Relaxed structures from a DFT study of an adlayer of chd on Al-terminated RuAl(100)

They can include metastable forms and reference structures, such as a clean host or a free molecule. Learned potentials proposed many of the starting structures, and made any amorphous part.

A slab (Al72C24H32Ru54), relaxed in rev-vdW-DF2 with the first 72 atoms held:
182
Lattice="12.6974 0 0 0 12.6974 0 0 0 27.5" pbc="T T F"
Al 0 0 6
Al 4.233 0 6
Al 8.465 0 6
Al 2.116 2.116 6
Al 6.349 2.116 6
Al 10.581 2.116 6
Al 0 4.233 6
Al 4.233 4.233 6
Al 8.465 4.233 6
Al 2.116 6.349 6
Al 6.349 6.349 6
Al 10.581 6.349 6
Al 0 8.465 6
Al 4.233 8.465 6
Al 8.465 8.465 6
Al 2.116 10.581 6
Al 6.349 10.581 6
Al 10.581 10.581 6
Ru 2.116 0 7.496
Ru 6.349 0 7.496
Ru 10.581 0 7.496
Ru 0 2.116 7.496
Ru 4.233 2.116 7.496
Ru 8.465 2.116 7.496
Ru 2.116 4.233 7.496
Ru 6.349 4.233 7.496
Ru 10.581 4.233 7.496
Ru 0 6.349 7.496
Ru 4.233 6.349 7.496
Ru 8.465 6.349 7.496
Ru 2.116 8.465 7.496
Ru 6.349 8.465 7.496
Ru 10.581 8.465 7.496
Ru 0 10.581 7.496
Ru 4.233 10.581 7.496
Ru 8.465 10.581 7.496
Al 0 0 8.993
Al 4.233 0 8.993
Al 8.465 0 8.993
Al 2.116 2.116 8.993
Al 6.349 2.116 8.993
Al 10.581 2.116 8.993
Al 0 4.233 8.993
Al 4.233 4.233 8.993
Al 8.465 4.233 8.993
Al 2.116 6.349 8.993
Al 6.349 6.349 8.993
Al 10.581 6.349 8.993
Al 0 8.465 8.993
Al 4.233 8.465 8.993
Al 8.465 8.465 8.993
Al 2.116 10.581 8.993
Al 6.349 10.581 8.993
Al 10.581 10.581 8.993
Ru 2.116 0 10.489
Ru 6.349 0 10.489
Ru 10.581 0 10.489
Ru 0 2.116 10.489
Ru 4.233 2.116 10.489
Ru 8.465 2.116 10.489
Ru 2.116 4.233 10.489
Ru 6.349 4.233 10.489
Ru 10.581 4.233 10.489
Ru 0 6.349 10.489
Ru 4.233 6.349 10.489
Ru 8.465 6.349 10.489
Ru 2.116 8.465 10.489
Ru 6.349 8.465 10.489
Ru 10.581 8.465 10.489
Ru 0 10.581 10.489
Ru 4.233 10.581 10.489
Ru 8.465 10.581 10.489
Al 8.486 4.242 11.949
Al 2.137 6.339 11.949
Al 2.095 10.591 11.949
Al 8.444 12.688 11.949
Al 0.018 0.005 11.987
Al 4.227 0.012 11.975
Al 2.116 2.116 11.976
Al 6.34 2.113 11.972
Al 10.59 2.12 11.972
Al 0.005 4.221 11.975
Al 4.215 4.227 11.987
Al 6.354 6.36 11.975
Al 10.563 6.354 11.987
Al 4.241 8.461 11.971
Al 8.465 8.465 11.977
Al 12.688 8.468 11.971
Al 6.366 10.576 11.987
Al 10.575 10.569 11.975
Ru 2.128 0.004 13.527
Ru 6.306 0.034 13.534
Ru 8.465 2.116 13.479
Ru 2.104 4.229 13.527
Ru 6.345 4.236 13.451
Ru 10.624 4.199 13.533
Ru 12.694 6.345 13.451
Ru 4.276 6.383 13.533
Ru 8.453 6.352 13.528
Ru 2.116 8.465 13.477
Ru 12.654 10.547 13.533
Ru 4.236 10.585 13.451
Ru 8.477 10.578 13.528
Ru 10.585 12.694 13.451
Ru 4.264 2.083 13.563
Ru 12.666 2.149 13.563
Ru 6.317 8.432 13.565
Ru 10.613 8.498 13.564
Al 8.45 0.007 14.707
Al 8.48 4.226 14.707
Al 2.131 6.356 14.706
Al 2.101 10.574 14.706
Al 2.116 2.116 14.769
Al 4.253 4.243 14.844
Al 10.602 6.338 14.845
Al 8.465 8.465 14.769
Al 6.328 10.592 14.845
Al 12.677 12.687 14.844
Al 10.547 2.031 14.989
Al 6.383 2.202 14.99
Al 0.004 4.321 15.043
Al 6.353 6.261 15.043
Al 0.036 8.38 14.989
Al 4.196 8.55 14.989
Al 10.576 10.67 15.043
Al 4.228 12.609 15.043
H 8.588 0.507 16.67
H 8.341 3.727 16.67
H 2.001 6.848 16.669
H 2.23 10.084 16.668
C 12.384 4.817 17.043
C 6.036 5.768 17.044
C 10.894 11.163 17.044
C 4.547 12.113 17.042
C 10.571 1.415 17.066
C 6.358 2.819 17.066
C 4.872 4.836 17.102
C 11.224 5.754 17.101
C 0.021 7.764 17.067
C 4.209 9.166 17.067
C 5.706 11.175 17.101
C 12.057 12.095 17.102
C 11.872 0.766 17.189
C 5.058 3.468 17.189
C 11.416 7.121 17.192
C 5.513 9.808 17.192
H 0.051 1.404 17.349
H 4.181 2.83 17.349
H 3.872 5.235 17.302
H 10.222 5.359 17.305
H 6.708 11.568 17.305
H 0.361 11.696 17.303
H 10.542 7.764 17.352
H 6.385 9.164 17.352
H 4.843 0.372 17.509
C 9.386 0.525 17.469
C 7.544 3.709 17.469
H 12.088 3.86 17.509
H 5.745 6.726 17.51
C 1.204 6.87 17.468
C 3.028 10.062 17.468
H 11.185 10.205 17.51
H 6.369 1.854 17.597
H 10.56 2.38 17.597
H 4.191 8.2 17.596
H 0.038 8.73 17.596
H 1.746 4.792 17.793
H 8.095 5.784 17.795
H 8.834 11.147 17.794
H 2.487 12.14 17.792
C 7.191 5.154 17.86
C 0.845 5.426 17.859
C 3.388 11.505 17.858
C 9.739 11.777 17.86
H 8.832 0.996 18.301
H 8.098 3.238 18.3
H 1.761 7.338 18.299
H 2.47 9.594 18.299
H 6.898 5.142 18.927
H 0.552 5.439 18.926
H 3.681 11.493 18.926
H 10.032 11.789 18.927

A slab (Al72C30H40Ru54), relaxed in rev-vdW-DF2 with the first 72 atoms held:
196
Lattice="12.6974 0 0 0 12.6974 0 0 0 27.5" pbc="T T F"
Al 0 0 6
Al 4.233 0 6
Al 8.465 0 6
Al 2.116 2.116 6
Al 6.349 2.116 6
Al 10.581 2.116 6
Al 0 4.233 6
Al 4.233 4.233 6
Al 8.465 4.233 6
Al 2.116 6.349 6
Al 6.349 6.349 6
Al 10.581 6.349 6
Al 0 8.465 6
Al 4.233 8.465 6
Al 8.465 8.465 6
Al 2.116 10.581 6
Al 6.349 10.581 6
Al 10.581 10.581 6
Ru 2.116 0 7.496
Ru 6.349 0 7.496
Ru 10.581 0 7.496
Ru 0 2.116 7.496
Ru 4.233 2.116 7.496
Ru 8.465 2.116 7.496
Ru 2.116 4.233 7.496
Ru 6.349 4.233 7.496
Ru 10.581 4.233 7.496
Ru 0 6.349 7.496
Ru 4.233 6.349 7.496
Ru 8.465 6.349 7.496
Ru 2.116 8.465 7.496
Ru 6.349 8.465 7.496
Ru 10.581 8.465 7.496
Ru 0 10.581 7.496
Ru 4.233 10.581 7.496
Ru 8.465 10.581 7.496
Al 0 0 8.993
Al 4.233 0 8.993
Al 8.465 0 8.993
Al 2.116 2.116 8.993
Al 6.349 2.116 8.993
Al 10.581 2.116 8.993
Al 0 4.233 8.993
Al 4.233 4.233 8.993
Al 8.465 4.233 8.993
Al 2.116 6.349 8.993
Al 6.349 6.349 8.993
Al 10.581 6.349 8.993
Al 0 8.465 8.993
Al 4.233 8.465 8.993
Al 8.465 8.465 8.993
Al 2.116 10.581 8.993
Al 6.349 10.581 8.993
Al 10.581 10.581 8.993
Ru 2.116 0 10.489
Ru 6.349 0 10.489
Ru 10.581 0 10.489
Ru 0 2.116 10.489
Ru 4.233 2.116 10.489
Ru 8.465 2.116 10.489
Ru 2.116 4.233 10.489
Ru 6.349 4.233 10.489
Ru 10.581 4.233 10.489
Ru 0 6.349 10.489
Ru 4.233 6.349 10.489
Ru 8.465 6.349 10.489
Ru 2.116 8.465 10.489
Ru 6.349 8.465 10.489
Ru 10.581 8.465 10.489
Ru 0 10.581 10.489
Ru 4.233 10.581 10.489
Ru 8.465 10.581 10.489
Al 6.346 2.121 11.945
Al 12.693 -0.001 11.989
Al 2.124 2.119 11.963
Al 10.569 2.102 11.958
Al 4.219 4.222 11.96
Al 8.476 4.221 11.964
Al 12.692 4.261 11.986
Al 2.106 6.338 11.982
Al 6.344 6.366 11.956
Al 10.617 6.359 11.963
Al 4.231 8.473 11.983
Al 8.449 8.485 11.992
Al 12.692 8.453 11.998
Al 2.118 10.58 11.963
Al 6.368 10.562 11.982
Al 10.566 10.596 11.978
Al 4.226 12.683 11.974
Al 8.485 12.689 12.002
Ru 0.005 2.121 13.444
Ru 8.472 6.347 13.435
Ru 6.351 12.687 13.444
Ru 2.137 0.005 13.517
Ru 4.21 2.08 13.518
Ru 8.461 2.136 13.519
Ru 2.08 4.233 13.527
Ru 10.58 4.24 13.507
Ru 6.371 4.252 13.471
Ru 4.231 6.369 13.468
Ru 2.099 8.44 13.493
Ru 10.58 8.507 13.493
Ru 4.247 10.56 13.513
Ru 12.673 10.602 13.484
Ru 0.048 6.357 13.596
Ru 6.325 8.461 13.55
Ru 8.494 10.561 13.582
Ru 10.572 12.666 13.571
Al 6.332 2.121 14.71
Al 10.586 2.105 14.733
Al 4.233 4.234 14.708
Al 10.59 6.377 14.727
Al 2.107 10.565 14.731
Al 6.371 6.339 14.844
Al 2.087 2.115 14.873
Al 6.361 10.595 14.866
Al 8.387 0.03 14.99
Al 0.02 0.072 14.997
Al 12.657 4.163 14.998
Al 8.484 4.3 14.993
Al 2.161 6.315 15.017
Al 8.457 8.377 14.98
Al 4.302 12.667 14.998
Al 4.189 8.444 15.054
Al 12.682 8.504 15.077
Al 10.615 10.607 15.057
H 6.779 2.01 16.645
H 10.684 2.548 16.673
H 10.456 6.881 16.679
H 4.604 6.812 16.847
H 1.718 7.73 16.841
H 10.294 9.129 16.795
H 0.47 10.165 16.845
C 2.512 6.955 16.903
C 3.883 7.655 16.932
C 11.021 9.954 16.947
C 0.376 0.548 16.99
C 12.667 3.482 17.05
C 8.181 4.75 17.003
C 8.424 7.708 17.036
C 12.433 9.327 16.971
C 4.777 12.367 17.001
C 7.724 0.046 17.052
C 1.51 1.51 17.066
C 6.998 5.646 17.069
C 7.149 7.018 17.143
C 5.735 11.229 17.057
C 1.287 2.873 17.171
H 5.347 10.223 17.236
C 7.097 11.434 17.165
H 2.519 1.141 17.283
H 6.005 5.223 17.264
H 6.268 7.635 17.316
H 7.745 10.568 17.331
C 6.807 1.209 17.442
C 11.511 2.555 17.447
H 2.141 3.535 17.357
C 9.627 6.857 17.448
H 0.687 12.28 17.427
H 7.924 3.78 17.462
H 3.823 12.037 17.456
H 8.684 0.083 17.589
H 12.618 4.444 17.583
H 8.387 8.651 17.605
H 11.009 0.463 17.699
H 4.731 1.743 17.744
H 10.252 4.819 17.73
C 5.362 0.839 17.82
C 11.891 1.111 17.797
C 9.323 5.399 17.814
H 1.39 5.484 18.132
C 2.271 6.133 18.113
C 10.631 10.634 18.207
H 9.668 11.155 18.234
H 7.261 1.777 18.273
H 10.965 2.987 18.302
H 10.137 7.338 18.297
C 4.112 8.271 18.324
H 1.017 8.28 18.432
C 0.029 8.75 18.366
H 5.047 8.851 18.404
H 3.293 8.981 18.546
H 11.998 7.957 18.61
H 5.364 0.55 18.888
H 12.164 1.09 18.87
H 9.036 5.379 18.883
C 3.046 6.168 19.214
C 11.374 10.633 19.329
H 5.141 6.67 19.379
C 4.152 7.169 19.396
C 12.644 9.844 19.44
H 0.832 10.509 19.357
H 2.827 5.498 20.052
H 11.031 11.191 20.206
H 4.071 7.617 20.403
H 0.019 9.391 20.445

A slab (Al72C30H40Ru54), relaxed in rev-vdW-DF2 with the first 72 atoms held:
196
Lattice="12.6974 0 0 0 12.6974 0 0 0 27.5" pbc="T T F"
Al 0 0 6
Al 4.233 0 6
Al 8.465 0 6
Al 2.116 2.116 6
Al 6.349 2.116 6
Al 10.581 2.116 6
Al 0 4.233 6
Al 4.233 4.233 6
Al 8.465 4.233 6
Al 2.116 6.349 6
Al 6.349 6.349 6
Al 10.581 6.349 6
Al 0 8.465 6
Al 4.233 8.465 6
Al 8.465 8.465 6
Al 2.116 10.581 6
Al 6.349 10.581 6
Al 10.581 10.581 6
Ru 2.116 0 7.496
Ru 6.349 0 7.496
Ru 10.581 0 7.496
Ru 0 2.116 7.496
Ru 4.233 2.116 7.496
Ru 8.465 2.116 7.496
Ru 2.116 4.233 7.496
Ru 6.349 4.233 7.496
Ru 10.581 4.233 7.496
Ru 0 6.349 7.496
Ru 4.233 6.349 7.496
Ru 8.465 6.349 7.496
Ru 2.116 8.465 7.496
Ru 6.349 8.465 7.496
Ru 10.581 8.465 7.496
Ru 0 10.581 7.496
Ru 4.233 10.581 7.496
Ru 8.465 10.581 7.496
Al 0 0 8.993
Al 4.233 0 8.993
Al 8.465 0 8.993
Al 2.116 2.116 8.993
Al 6.349 2.116 8.993
Al 10.581 2.116 8.993
Al 0 4.233 8.993
Al 4.233 4.233 8.993
Al 8.465 4.233 8.993
Al 2.116 6.349 8.993
Al 6.349 6.349 8.993
Al 10.581 6.349 8.993
Al 0 8.465 8.993
Al 4.233 8.465 8.993
Al 8.465 8.465 8.993
Al 2.116 10.581 8.993
Al 6.349 10.581 8.993
Al 10.581 10.581 8.993
Ru 2.116 0 10.489
Ru 6.349 0 10.489
Ru 10.581 0 10.489
Ru 0 2.116 10.489
Ru 4.233 2.116 10.489
Ru 8.465 2.116 10.489
Ru 2.116 4.233 10.489
Ru 6.349 4.233 10.489
Ru 10.581 4.233 10.489
Ru 0 6.349 10.489
Ru 4.233 6.349 10.489
Ru 8.465 6.349 10.489
Ru 2.116 8.465 10.489
Ru 6.349 8.465 10.489
Ru 10.581 8.465 10.489
Ru 0 10.581 10.489
Ru 4.233 10.581 10.489
Ru 8.465 10.581 10.489
Al 8.48 0.012 11.979
Al 2.122 2.12 11.971
Al 6.35 2.123 11.96
Al 10.581 2.099 11.984
Al 4.221 4.222 11.964
Al 8.469 4.208 11.958
Al 0.002 4.268 11.967
Al 2.108 6.332 12.004
Al 10.602 6.338 11.974
Al 6.348 6.365 11.962
Al 0.006 8.462 11.966
Al 4.231 8.467 11.98
Al 8.453 8.487 11.963
Al 2.119 10.589 11.96
Al 6.352 10.555 11.975
Al 10.569 10.589 11.986
Al 4.229 12.69 11.976
Al 12.689 12.694 11.983
Ru 8.472 6.34 13.438
Ru 6.349 12.685 13.446
Ru 2.149 0.022 13.52
Ru 0.006 2.119 13.451
Ru 2.116 4.222 13.529
Ru 10.567 4.228 13.503
Ru 6.354 4.261 13.467
Ru 4.266 6.37 13.498
Ru 2.107 8.447 13.477
Ru 10.614 8.446 13.485
Ru 4.241 10.562 13.512
Ru 8.473 10.621 13.517
Ru 12.671 10.575 13.47
Ru 4.18 2.078 13.555
Ru 8.521 2.102 13.556
Ru 12.678 6.429 13.586
Ru 6.3 8.437 13.564
Ru 10.555 12.688 13.583
Al 6.344 2.122 14.685
Al 12.686 4.265 14.728
Al 8.465 8.47 14.702
Al 2.102 10.573 14.725
Al 0.017 0.009 14.844
Al 4.245 4.237 14.751
Al 8.456 4.24 14.848
Al 6.356 10.585 14.858
Al 8.383 0.025 15.015
Al 2.027 2.112 15.045
Al 10.687 2.133 15.005
Al 2.147 6.33 14.98
Al 6.439 6.336 15.016
Al 10.507 6.342 14.988
Al 10.553 10.527 15.008
Al 4.309 12.663 15.018
Al 0.004 8.543 15.096
Al 4.185 8.459 15.076
H 6.748 1.924 16.632
H 12.353 4.09 16.713
H 1.706 7.847 16.743
H 8.971 8.23 16.65
H 11.986 11.051 16.76
H 4.576 6.854 16.865
C 2.461 7.038 16.852
C 3.854 7.691 16.945
C 11.243 10.234 16.904
C 1.556 1.708 17.023
C 7.837 4.773 17.047
C 6.914 5.933 17.003
C 9.862 6.239 17.044
C 12.105 8.959 17.016
C 4.775 12.324 17.017
C 0.584 0.575 17.062
C 11.332 2.143 17.087
C 9.206 4.948 17.138
C 5.723 11.177 17.058
C 7.719 12.684 17.062
C 11.926 0.826 17.189
H 7.437 3.776 17.245
H 11.411 8.112 17.158
H 5.329 10.171 17.222
C 7.088 11.372 17.159
H 9.828 4.067 17.295
H 7.734 10.501 17.323
H 0.938 12.259 17.293
C 8.977 7.425 17.447
H 11.251 12.689 17.383
C 6.805 1.15 17.453
H 2.515 1.366 17.451
C 12.272 3.284 17.503
H 5.953 5.625 17.451
H 3.813 12.001 17.458
H 8.669 0.02 17.615
H 10.369 2.163 17.624
H 10.825 6.226 17.581
H 6.913 7.996 17.749
H 4.737 1.684 17.794
C 7.529 7.084 17.824
C 5.368 0.78 17.85
C 0.991 2.841 17.899
H 1.667 3.707 17.898
H 1.163 5.672 18.012
C 2.098 6.245 18.048
H 9.66 11.226 18.147
C 10.499 10.525 18.169
H 7.271 1.736 18.266
H 11.826 3.856 18.337
H 9.445 7.985 18.272
C 0.224 9.062 18.315
H 0.809 10.005 18.302
H 0.945 8.249 18.448
C 4.057 8.273 18.351
H 5.025 8.789 18.466
H 3.273 9.024 18.563
H 5.384 0.473 18.913
H 0.939 2.482 18.945
H 7.525 6.793 18.893
C 2.821 6.232 19.184
H 4.943 6.582 19.399
C 3.992 7.151 19.404
C 10.805 9.966 19.353
C 11.987 9.063 19.536
H 11.649 8.026 19.739
H 2.518 5.588 20.016
H 10.19 10.19 20.231
H 3.922 7.586 20.418
H 12.544 9.363 20.443

A slab (Al72C30H40Ru54), relaxed in rev-vdW-DF2 with the first 72 atoms held:
196
Lattice="12.6974 0 0 0 12.6974 0 0 0 27.5" pbc="T T F"
Al 0 0 6
Al 4.233 0 6
Al 8.465 0 6
Al 2.116 2.116 6
Al 6.349 2.116 6
Al 10.581 2.116 6
Al 0 4.233 6
Al 4.233 4.233 6
Al 8.465 4.233 6
Al 2.116 6.349 6
Al 6.349 6.349 6
Al 10.581 6.349 6
Al 0 8.465 6
Al 4.233 8.465 6
Al 8.465 8.465 6
Al 2.116 10.581 6
Al 6.349 10.581 6
Al 10.581 10.581 6
Ru 2.116 0 7.496
Ru 6.349 0 7.496
Ru 10.581 0 7.496
Ru 0 2.116 7.496
Ru 4.233 2.116 7.496
Ru 8.465 2.116 7.496
Ru 2.116 4.233 7.496
Ru 6.349 4.233 7.496
Ru 10.581 4.233 7.496
Ru 0 6.349 7.496
Ru 4.233 6.349 7.496
Ru 8.465 6.349 7.496
Ru 2.116 8.465 7.496
Ru 6.349 8.465 7.496
Ru 10.581 8.465 7.496
Ru 0 10.581 7.496
Ru 4.233 10.581 7.496
Ru 8.465 10.581 7.496
Al 0 0 8.993
Al 4.233 0 8.993
Al 8.465 0 8.993
Al 2.116 2.116 8.993
Al 6.349 2.116 8.993
Al 10.581 2.116 8.993
Al 0 4.233 8.993
Al 4.233 4.233 8.993
Al 8.465 4.233 8.993
Al 2.116 6.349 8.993
Al 6.349 6.349 8.993
Al 10.581 6.349 8.993
Al 0 8.465 8.993
Al 4.233 8.465 8.993
Al 8.465 8.465 8.993
Al 2.116 10.581 8.993
Al 6.349 10.581 8.993
Al 10.581 10.581 8.993
Ru 2.116 0 10.489
Ru 6.349 0 10.489
Ru 10.581 0 10.489
Ru 0 2.116 10.489
Ru 4.233 2.116 10.489
Ru 8.465 2.116 10.489
Ru 2.116 4.233 10.489
Ru 6.349 4.233 10.489
Ru 10.581 4.233 10.489
Ru 0 6.349 10.489
Ru 4.233 6.349 10.489
Ru 8.465 6.349 10.489
Ru 2.116 8.465 10.489
Ru 6.349 8.465 10.489
Ru 10.581 8.465 10.489
Ru 0 10.581 10.489
Ru 4.233 10.581 10.489
Ru 8.465 10.581 10.489
Al 6.344 2.134 11.949
Al 8.469 0 11.973
Al 2.122 2.112 11.967
Al 10.581 2.09 11.961
Al 0.02 4.241 11.977
Al 4.229 4.22 11.991
Al 8.466 4.242 11.978
Al 2.105 6.346 11.958
Al 6.365 6.364 11.97
Al 10.575 6.359 11.958
Al 0.019 8.444 11.977
Al 4.264 8.475 11.984
Al 8.467 8.454 11.998
Al 2.114 10.597 11.97
Al 6.321 10.558 11.979
Al 10.567 10.598 11.973
Al 4.212 12.691 11.987
Al 12.688 12.695 11.971
Ru 10.595 4.216 13.45
Ru 4.245 6.343 13.444
Ru 6.327 12.689 13.429
Ru 4.226 2.141 13.529
Ru 8.48 2.118 13.492
Ru 12.685 2.128 13.478
Ru 6.382 4.256 13.51
Ru -0.001 6.341 13.529
Ru 8.456 6.349 13.544
Ru 2.152 8.512 13.483
Ru 10.612 8.508 13.477
Ru 12.684 10.546 13.471
Ru 8.444 10.579 13.49
Ru 2.141 12.664 13.54
Ru 2.103 4.229 13.56
Ru 6.377 8.477 13.562
Ru 4.179 10.551 13.569
Ru 10.515 12.668 13.568
Al 6.358 2.124 14.706
Al 2.136 6.378 14.729
Al 10.583 6.364 14.722
Al 12.679 12.676 14.72
Al 2.099 2.095 14.767
Al 10.582 2.107 14.843
Al 6.339 6.349 14.873
Al 6.315 10.61 14.864
Al 4.284 0.027 14.975
Al 8.324 0.024 14.995
Al 8.568 4.218 14.99
Al 12.631 4.22 15.024
Al 4.256 4.296 15.001
Al 0.079 8.441 15.009
Al 4.247 8.375 14.994
Al 10.582 10.566 14.997
Al 8.522 8.463 15.054
Al 2.043 10.6 15.079
H 9.021 10.916 16.534
H 6.765 2.051 16.646
H 10.184 6.001 16.701
H 2.296 6.797 16.652
H 12.195 9.842 16.808
H 10.179 8.132 16.889
C 9.291 8.802 16.942
C 0.37 9.155 16.905
C 9.84 10.242 16.861
C 7.554 0.001 17.032
C 11.293 2.576 17.044
C 12.198 3.753 17.018
C 9.242 4.029 17.046
C 4.618 4.744 16.998
C 4.299 7.686 17.043
C 1.631 10.049 16.985
C 4.607 12.538 17.003
C 9.921 2.732 17.115
C 5.779 5.671 17.065
C 5.599 7.038 17.148
C 5.436 11.338 17.115
C 6.809 11.429 17.144
H 11.703 1.571 17.2
H 2.483 9.364 17.161
H 9.312 1.838 17.268
H 6.782 5.274 17.252
H 6.474 7.672 17.318
H 4.968 10.362 17.274
C 6.729 1.236 17.433
H 0.485 3.461 17.43
H 4.917 3.781 17.443
C 3.115 6.796 17.437
H 7.378 10.527 17.369
H 3.593 12.345 17.378
C 10.127 5.204 17.494
H 8.305 3.98 17.625
H 4.3 8.621 17.623
H 4.678 1.908 17.696
H 2.546 4.726 17.725
H 8.463 12.622 17.652
C 5.26 0.979 17.8
C 3.455 5.346 17.81
C 11.562 4.839 17.905
H 12.186 5.744 17.913
C 10.346 10.796 18.135
H 10.806 11.795 18.11
H 12.137 7.579 18.172
C 0.149 8.412 18.172
H 0.54 11.437 18.239
H 7.222 1.761 18.271
H 9.638 5.75 18.317
H 2.552 7.265 18.26
C 8.643 8.504 18.306
C 1.508 10.903 18.256
H 2.289 11.676 18.349
H 8.332 7.446 18.368
H 7.719 9.093 18.453
H 5.226 0.711 18.873
H 11.53 4.47 18.948
H 3.736 5.341 18.881
C 0.728 8.755 19.337
C 10.263 10.157 19.317
C 9.592 8.823 19.473
C 1.565 9.995 19.498
H 10.359 8.028 19.559
H 2.62 9.723 19.712
H 0.533 8.159 20.235
H 10.698 10.612 20.212
H 9.035 8.797 20.428
H 1.223 10.546 20.393

A slab (Al72C30H40Ru54), relaxed in rev-vdW-DF2 with the first 72 atoms held:
196
Lattice="12.6974 0 0 0 12.6974 0 0 0 27.5" pbc="T T F"
Al 0 0 6
Al 4.233 0 6
Al 8.465 0 6
Al 2.116 2.116 6
Al 6.349 2.116 6
Al 10.581 2.116 6
Al 0 4.233 6
Al 4.233 4.233 6
Al 8.465 4.233 6
Al 2.116 6.349 6
Al 6.349 6.349 6
Al 10.581 6.349 6
Al 0 8.465 6
Al 4.233 8.465 6
Al 8.465 8.465 6
Al 2.116 10.581 6
Al 6.349 10.581 6
Al 10.581 10.581 6
Ru 2.116 0 7.496
Ru 6.349 0 7.496
Ru 10.581 0 7.496
Ru 0 2.116 7.496
Ru 4.233 2.116 7.496
Ru 8.465 2.116 7.496
Ru 2.116 4.233 7.496
Ru 6.349 4.233 7.496
Ru 10.581 4.233 7.496
Ru 0 6.349 7.496
Ru 4.233 6.349 7.496
Ru 8.465 6.349 7.496
Ru 2.116 8.465 7.496
Ru 6.349 8.465 7.496
Ru 10.581 8.465 7.496
Ru 0 10.581 7.496
Ru 4.233 10.581 7.496
Ru 8.465 10.581 7.496
Al 0 0 8.993
Al 4.233 0 8.993
Al 8.465 0 8.993
Al 2.116 2.116 8.993
Al 6.349 2.116 8.993
Al 10.581 2.116 8.993
Al 0 4.233 8.993
Al 4.233 4.233 8.993
Al 8.465 4.233 8.993
Al 2.116 6.349 8.993
Al 6.349 6.349 8.993
Al 10.581 6.349 8.993
Al 0 8.465 8.993
Al 4.233 8.465 8.993
Al 8.465 8.465 8.993
Al 2.116 10.581 8.993
Al 6.349 10.581 8.993
Al 10.581 10.581 8.993
Ru 2.116 0 10.489
Ru 6.349 0 10.489
Ru 10.581 0 10.489
Ru 0 2.116 10.489
Ru 4.233 2.116 10.489
Ru 8.465 2.116 10.489
Ru 2.116 4.233 10.489
Ru 6.349 4.233 10.489
Ru 10.581 4.233 10.489
Ru 0 6.349 10.489
Ru 4.233 6.349 10.489
Ru 8.465 6.349 10.489
Ru 2.116 8.465 10.489
Ru 6.349 8.465 10.489
Ru 10.581 8.465 10.489
Ru 0 10.581 10.489
Ru 4.233 10.581 10.489
Ru 8.465 10.581 10.489
Al 12.694 0.003 11.944
Al 8.448 0.005 11.954
Al 2.126 2.119 11.971
Al 6.341 2.128 11.984
Al 10.593 2.128 11.957
Al -0.001 4.224 11.963
Al 4.234 4.235 11.964
Al 8.476 4.237 11.976
Al 2.123 6.35 11.995
Al 6.355 6.37 11.993
Al 10.555 6.357 11.984
Al 8.453 8.429 11.967
Al 0.014 8.476 11.96
Al 4.215 8.471 11.981
Al 2.125 10.556 12.001
Al 6.329 10.6 11.991
Al 10.591 10.568 11.963
Al 4.253 12.671 11.982
Ru 12.692 6.341 13.446
Ru 8.466 10.581 13.438
Ru 2.13 12.685 13.444
Ru 6.354 0.029 13.545
Ru 0.043 2.134 13.523
Ru 4.243 2.1 13.498
Ru 8.444 2.116 13.467
Ru 2.111 4.202 13.522
Ru 6.38 4.283 13.489
Ru 10.579 4.264 13.515
Ru 4.218 6.368 13.506
Ru 6.3 8.481 13.502
Ru 10.573 8.467 13.512
Ru 12.673 10.584 13.516
Ru 10.562 12.678 13.463
Ru 8.458 6.291 13.591
Ru 2.149 8.468 13.578
Ru 4.253 10.538 13.589
Al 12.693 0.013 14.707
Al 10.58 2.114 14.702
Al 4.251 4.237 14.733
Al 0.008 8.46 14.734
Al 8.44 8.456 14.724
Al 8.474 12.691 14.849
Al 12.693 4.255 14.864
Al 4.227 12.681 14.868
Al 2.163 2.018 15.013
Al 6.342 2.197 15.002
Al 8.507 4.165 15.035
Al 2.043 6.321 14.999
Al 10.641 6.374 14.994
Al 2.078 10.645 14.977
Al 6.439 10.6 14.982
Al 10.511 10.581 14.992
Al 6.335 6.409 15.081
Al 4.199 8.407 15.098
H 7.995 8.642 16.643
H 12.163 8.302 16.686
H 0.112 12.3 16.66
C 6.939 2.598 16.907
C 7.899 3.819 16.919
C 3.636 0.459 17.037
C 2.528 1.476 16.998
H 7.624 1.738 17.049
H 7.238 4.698 17.016
H 4.929 5.841 16.978
C 1.546 5.964 16.992
C 11.29 6.298 17.042
C 5.634 6.714 17.021
C 4.82 8.027 16.994
H 5.59 8.822 16.977
C 7.111 10.645 17.04
C 10.057 10.948 16.987
C 0.613 4.811 17.064
C 2.025 11.255 17.068
C 9.133 12.118 17.061
C 11.941 4.996 17.15
C 3.352 11.806 17.18
C 7.765 11.932 17.168
H 9.533 0.419 17.281
H 4.654 0.779 17.285
H 1.008 3.808 17.261
H 11.307 4.12 17.316
H 4.182 11.11 17.339
H 7.128 0.094 17.384
H 2.517 5.669 17.432
C 7.992 9.46 17.428
H 11.021 11.233 17.441
H 2.905 2.412 17.454
C 12.185 7.472 17.454
C 0.906 12.22 17.459
H 10.326 6.304 17.576
H 1.935 10.275 17.559
H 6.162 10.653 17.598
H 1.551 8.045 17.669
H 10.037 8.886 17.739
C 1.359 0.938 17.849
H 0.486 1.615 17.81
C 0.946 7.136 17.791
C 9.434 9.801 17.807
H 4.973 2.519 18.045
H 9.465 2.869 18.048
C 6.048 2.715 18.114
C 8.774 3.728 18.167
H 9.41 4.622 18.28
C 6.397 6.595 18.302
H 11.745 7.992 18.321
C 4.075 8.212 18.325
H 7.529 8.897 18.251
H 3.395 9.08 18.315
H 0.317 11.786 18.287
H 7.196 5.856 18.376
H 3.453 7.324 18.518
H 1.68 0.902 18.908
H 0.987 6.878 18.867
H 9.431 10.098 18.875
C 6.526 3.165 19.285
C 6.165 7.346 19.396
C 7.963 3.544 19.489
C 5.064 8.36 19.487
H 5.49 9.385 19.503
H 8.46 2.787 20.123
H 5.848 3.31 20.133
H 7.994 4.473 20.087
H 6.803 7.212 20.277
H 4.539 8.255 20.454
